Relaxed point defects in AgCdInS3 (Cm)

Each is one defect in a periodic cell, named by the atoms that it adds and removes. Nearby atoms may have rearranged, and its site needn't be the most stable one. Unless it was free, the lattice is the bulk crystal's, which may come from another functional.

One Ag vacancy (Ag9Cd10In10S30), relaxed in r2SCAN+rVV10:
59
Lattice="-5.04 0 10.6024 4.3036 -10.1893 5.2818 0 20.3786 0" pbc="T T T"
S -0.547 1.804 1.229
S -0.547 18.575 1.229
S -0.604 6.066 1.297
S -0.583 10.189 1.329
S -0.604 14.312 1.297
In 0.578 -2.016 3.353
In 0.578 2.016 3.353
In 0.611 6.114 3.414
In 0.684 10.189 3.418
In 0.611 14.265 3.414
S -0.006 4.058 4.734
S -0.006 16.321 4.734
S 0.018 0 4.779
S 0.008 8.15 4.762
S 0.008 12.229 4.762
Ag 4.26 -6.255 5.344
Ag 4.26 6.255 5.344
Ag -2.513 8.165 5.294
Ag -2.513 12.213 5.294
S -3.134 2.043 6.621
S -3.133 6.124 6.628
S -3.133 14.254 6.628
S -3.134 18.336 6.621
Cd 1.224 -4.068 7.008
Cd 1.249 0 7.041
Cd 1.224 4.068 7.008
Cd 1.335 8.166 7.007
Cd 1.335 12.213 7.007
S 0.546 -6.129 8.323
S 0.546 6.129 8.323
S 0.523 10.189 8.334
S 0.524 -2.043 8.354
S 0.524 2.043 8.354
In -1.923 -1.994 8.745
In -1.923 1.994 8.745
In -1.891 6.115 8.729
In -1.908 10.189 8.723
In -1.891 14.263 8.729
S -2.615 0 10.067
S -2.52 4.074 10.062
S -2.493 8.152 10.089
S -2.493 12.226 10.089
S -2.52 16.305 10.062
Ag 1.764 -6.105 10.572
Ag 1.764 6.105 10.572
Ag -5.035 8.135 10.606
Ag 1.779 10.189 10.562
Ag -5.035 12.244 10.606
S 1.143 0 11.913
Cd -1.306 -4.071 12.346
Cd -1.352 0 12.287
Cd -1.306 4.071 12.346
Cd -1.297 8.222 12.407
Cd -1.297 12.156 12.407
S -1.987 -6.118 13.668
S -1.998 -2.032 13.671
S -1.998 2.032 13.671
S -1.987 6.118 13.668
S -1.928 10.189 13.822
